Relaxed structures: Fm-3m CaO(100) on P21/c ZrO2(110)

7 cells of CaO(100) on 2 of ZrO2(110), with [01-3] along [1-10]; the film is strained by +0.1% and −3.8% in the plane and +1.2% along its normal. The learned potential PET-MAD placed the film on the substrate, for up to three pairs of terminations. DFT then relaxed up to 6 Å on each side of the interface, with the rest of the substrate held and the rest of the film rigid, and the same atoms of each slab alone.

The interface (56 Ca, 136 O and 40 Zr atoms), relaxed in r2SCAN+rVV10:
232
Lattice="-0.8306 7.2795 0 -10.6364 0 0 0 0 50.4" pbc="T T F"
O -7.856 4.173 7.242
O -2.538 4.173 7.242
O -10.375 4.269 7.297
O -5.057 4.269 7.297
O -7.554 7.166 7.372
O -2.236 7.166 7.372
O -9.332 0.494 7.578
O -4.014 0.494 7.578
Zr -9.202 2.585 7.615
Zr -3.884 2.585 7.615
Zr -9.099 5.926 7.742
Zr -3.781 5.926 7.742
O -10.879 2.266 8.737
O -5.561 2.266 8.737
Zr -6.532 4.085 8.869
Zr -1.214 4.085 8.869
Zr -5.697 0.221 9.023
Zr -0.379 0.221 9.023
O -8.201 2.708 9.266
O -2.883 2.708 9.266
O -10.58 5.817 9.333
O -5.261 5.817 9.333
O -7.942 5.721 9.448
O -2.624 5.721 9.448
O -6.898 0.65 10.796
O -1.58 0.65 10.796
O -9.55 0.74 10.877
O -4.232 0.74 10.877
O -6.539 3.644 10.967
O -1.221 3.644 10.967
Zr -9.193 6.253 11.108
Zr -3.875 6.253 11.108
Zr -8.265 2.401 11.311
Zr -2.947 2.401 11.311
O -9.199 4.216 11.551
O -3.881 4.216 11.551
O -10.942 5.966 12.28
O -5.623 5.966 12.28
Zr -5.677 0.512 12.589
Zr -0.359 0.512 12.589
Zr -10.941 3.964 12.781
Zr -5.623 3.964 12.781
O -8.283 6.591 12.888
O -2.964 6.591 12.888
O -9.709 2.185 12.996
O -7.05 2.24 13.049
O -4.391 2.185 12.996
O -1.732 2.24 13.049
O -6.909 4.419 14.442
O -1.591 4.419 14.442
O -9.568 4.474 14.496
O -4.25 4.474 14.496
O -5.676 0.068 14.604
O -0.358 0.068 14.604
Zr -8.336 2.695 14.71
Zr -3.018 2.695 14.71
Zr -8.282 6.147 14.903
Zr -2.963 6.147 14.903
O -8.335 0.693 15.212
O -3.017 0.693 15.212
O -10.111 2.43 15.918
O -4.793 2.43 15.918
Zr -10.995 4.255 16.227
Zr -5.677 4.255 16.227
Zr -10.11 0.428 16.42
Zr -4.792 0.428 16.42
O -7.452 3.055 16.526
O -2.134 3.055 16.526
O -9.709 5.928 16.634
O -4.391 5.928 16.634
O -7.05 5.983 16.688
O -1.732 5.983 16.688
O -8.738 0.938 18.134
O -6.079 0.883 18.081
O -3.419 0.938 18.134
O -0.76 0.883 18.081
O -10.995 3.811 18.242
O -5.676 3.811 18.242
Zr -8.336 6.438 18.349
Zr -3.018 6.438 18.349
Zr -7.451 2.611 18.541
Zr -2.133 2.611 18.541
O -8.335 4.436 18.85
O -3.017 4.436 18.85
O -10.095 6.168 19.557
O -4.781 6.19 19.595
Zr -10.158 0.714 19.832
Zr -4.868 0.726 19.876
Zr -10.067 4.135 19.993
Zr -4.794 4.173 20.072
O -2.11 6.769 20.127
O -7.468 6.802 20.209
O -8.875 2.357 20.272
O -3.57 2.396 20.272
O -0.895 2.434 20.315
O -6.241 2.503 20.368
O -0.75 4.618 21.596
O -8.702 4.583 21.744
O -3.403 4.597 21.774
O -6.02 4.72 21.758
O -10.229 0.304 21.865
O -4.918 0.463 21.891
Zr -2.141 2.929 21.992
Zr -7.447 2.892 22.146
Zr -2.135 6.312 22.13
Zr -7.384 6.378 22.294
O -2.235 0.916 22.35
O -7.519 0.868 22.64
Zr -10.177 4.381 23.255
O -9.176 2.563 23.429
Zr -9.34 0.421 23.634
Zr -3.793 0.683 23.627
O -3.853 2.773 23.626
Zr -4.872 4.596 23.579
O -1.076 3.092 23.699
O -3.525 6.185 23.692
O -0.902 5.992 23.823
O -6.622 3.514 23.877
O -8.974 5.989 23.877
O -6.108 6.462 23.992
O -9.925 0.41 25.679
O -3.008 0.858 25.663
Ca -2.485 6.164 25.689
O -4.728 4.929 25.774
Ca -0.495 2.377 25.927
Ca -6.976 4.178 26.057
Ca -3.706 2.996 26.192
Ca -9.964 5.439 26.321
Ca -5.874 7.138 26.319
Ca -7.889 1.231 26.392
O -5.812 2.034 26.449
O -9.096 3.336 26.356
O -1.54 4.285 26.409
O -7.92 6.332 26.561
O -0.591 2.114 28.622
O -3.696 3.142 28.648
Ca -1.558 4.236 28.633
O -4.819 0.004 28.686
Ca -10.225 0.101 28.731
O -8.075 1.131 28.701
Ca -2.706 1.067 28.693
Ca -5.85 2.144 28.7
Ca -9.057 3.227 28.664
O -6.834 4.217 28.701
Ca -4.68 5.21 28.675
O -10.055 5.329 28.7
O -2.555 6.329 28.667
Ca -7.864 6.284 28.757
O -10.194 0.061 31.095
Ca -4.876 0.061 31.095
Ca -8.034 1.101 31.095
O -2.715 1.101 31.095
O -5.873 2.141 31.095
Ca -0.555 2.141 31.095
O -9.031 3.181 31.095
Ca -3.712 3.181 31.095
Ca -6.87 4.221 31.095
O -1.552 4.221 31.095
Ca -10.028 5.261 31.095
O -4.709 5.261 31.095
O -7.867 6.301 31.095
Ca -2.549 6.301 31.095
Ca -10.194 0.061 33.521
O -4.876 0.061 33.521
O -8.034 1.101 33.521
Ca -2.715 1.101 33.521
Ca -5.873 2.141 33.521
O -0.555 2.141 33.521
Ca -9.031 3.181 33.521
O -3.712 3.181 33.521
O -6.87 4.221 33.521
Ca -1.552 4.221 33.521
O -10.028 5.261 33.521
Ca -4.709 5.261 33.521
Ca -7.867 6.301 33.521
O -2.549 6.301 33.521
O -10.194 0.061 35.947
Ca -4.876 0.061 35.947
Ca -8.034 1.101 35.947
O -2.715 1.101 35.947
O -5.873 2.141 35.947
Ca -0.555 2.141 35.947
O -9.031 3.181 35.947
Ca -3.712 3.181 35.947
Ca -6.87 4.221 35.947
O -1.552 4.221 35.947
Ca -10.028 5.261 35.947
O -4.709 5.261 35.947
O -7.867 6.301 35.947
Ca -2.549 6.301 35.947
Ca -10.194 0.061 38.373
O -4.876 0.061 38.373
O -8.034 1.101 38.373
Ca -2.715 1.101 38.373
Ca -5.873 2.141 38.373
O -0.555 2.141 38.373
Ca -9.031 3.181 38.373
O -3.712 3.181 38.373
O -6.87 4.221 38.373
Ca -1.552 4.221 38.373
O -10.028 5.261 38.373
Ca -4.709 5.261 38.373
Ca -7.867 6.301 38.373
O -2.549 6.301 38.373
O -10.195 0.061 40.771
Ca -4.875 0.061 40.785
Ca -8.033 1.101 40.785
O -2.716 1.101 40.771
O -5.874 2.141 40.771
Ca -0.554 2.141 40.785
O -9.031 3.181 40.771
Ca -3.711 3.181 40.785
Ca -6.869 4.221 40.785
O -1.553 4.221 40.771
Ca -10.027 5.261 40.785
O -4.71 5.261 40.771
O -7.868 6.301 40.771
Ca -2.548 6.301 40.785
O -4.877 0.059 43.141
O -8.034 1.099 43.141
O -0.556 2.139 43.141
O -3.713 3.179 43.141
O -6.871 4.219 43.141
O -10.028 5.259 43.141
O -2.55 6.299 43.141
Ca -10.194 0.06 43.18
Ca -2.715 1.1 43.18
Ca -5.873 2.14 43.18
Ca -9.03 3.179 43.18
Ca -1.552 4.219 43.18
Ca -4.709 5.259 43.18
Ca -7.867 6.299 43.18

The strained slab of Fm-3m CaO(100) alone (56 Ca and 56 O atoms), relaxed in r2SCAN+rVV10:
112
Lattice="-0.8306 7.2795 0 -10.6364 0 0 0 0 30.24" pbc="T T F"
O -10.188 0.066 6.709
Ca -4.87 0.066 6.684
Ca -8.027 1.106 6.684
O -2.709 1.105 6.709
O -5.867 2.145 6.709
Ca -0.548 2.146 6.684
O -9.024 3.185 6.709
Ca -3.706 3.186 6.684
Ca -6.864 4.226 6.684
O -1.546 4.225 6.709
Ca -10.021 5.265 6.684
O -4.703 5.265 6.709
O -7.861 6.305 6.709
Ca -2.543 6.305 6.684
Ca -10.188 0.066 9.073
O -4.87 0.066 9.062
O -8.027 1.106 9.062
Ca -2.709 1.106 9.073
Ca -5.867 2.146 9.073
O -0.548 2.146 9.062
Ca -9.024 3.186 9.073
O -3.706 3.186 9.062
O -6.864 4.226 9.062
Ca -1.546 4.226 9.073
O -10.021 5.266 9.062
Ca -4.703 5.266 9.073
Ca -7.861 6.306 9.073
O -2.543 6.306 9.062
O -10.188 0.066 11.482
Ca -4.87 0.066 11.482
Ca -8.027 1.106 11.482
O -2.709 1.106 11.482
O -5.867 2.146 11.482
Ca -0.548 2.146 11.482
O -9.024 3.186 11.482
Ca -3.706 3.186 11.482
Ca -6.864 4.226 11.482
O -1.545 4.226 11.482
Ca -10.021 5.266 11.482
O -4.703 5.266 11.482
O -7.861 6.306 11.482
Ca -2.542 6.306 11.482
Ca -10.188 0.066 13.908
O -4.87 0.066 13.908
O -8.027 1.106 13.908
Ca -2.709 1.106 13.908
Ca -5.867 2.146 13.908
O -0.548 2.146 13.908
Ca -9.024 3.186 13.908
O -3.706 3.186 13.908
O -6.864 4.226 13.908
Ca -1.545 4.226 13.908
O -10.021 5.266 13.908
Ca -4.703 5.266 13.908
Ca -7.861 6.306 13.908
O -2.542 6.306 13.908
O -10.188 0.066 16.334
Ca -4.87 0.066 16.334
Ca -8.027 1.106 16.334
O -2.709 1.106 16.334
O -5.867 2.146 16.334
Ca -0.548 2.146 16.334
O -9.024 3.186 16.334
Ca -3.706 3.186 16.334
Ca -6.864 4.226 16.334
O -1.545 4.226 16.334
Ca -10.021 5.266 16.334
O -4.703 5.266 16.334
O -7.861 6.306 16.334
Ca -2.542 6.306 16.334
Ca -10.188 0.066 18.759
O -4.87 0.066 18.759
O -8.027 1.106 18.759
Ca -2.709 1.106 18.759
Ca -5.867 2.146 18.759
O -0.548 2.146 18.759
Ca -9.024 3.186 18.759
O -3.706 3.186 18.759
O -6.864 4.226 18.759
Ca -1.545 4.226 18.759
O -10.021 5.266 18.759
Ca -4.703 5.266 18.759
Ca -7.861 6.306 18.759
O -2.542 6.306 18.759
O -10.189 0.066 21.157
Ca -4.868 0.067 21.171
Ca -8.026 1.107 21.171
O -2.71 1.106 21.157
O -5.867 2.146 21.157
Ca -0.547 2.146 21.171
O -9.025 3.186 21.157
Ca -3.705 3.186 21.171
Ca -6.863 4.226 21.171
O -1.546 4.226 21.157
Ca -10.02 5.266 21.171
O -4.704 5.266 21.157
O -7.862 6.306 21.157
Ca -2.542 6.306 21.171
O -4.87 0.064 23.528
O -8.028 1.104 23.528
O -0.549 2.144 23.528
O -3.707 3.184 23.528
O -6.864 4.224 23.528
O -10.022 5.264 23.528
O -2.543 6.304 23.528
Ca -10.188 0.065 23.567
Ca -2.709 1.105 23.567
Ca -5.866 2.145 23.567
Ca -9.024 3.185 23.567
Ca -1.545 4.225 23.567
Ca -4.703 5.265 23.567
Ca -7.861 6.304 23.567
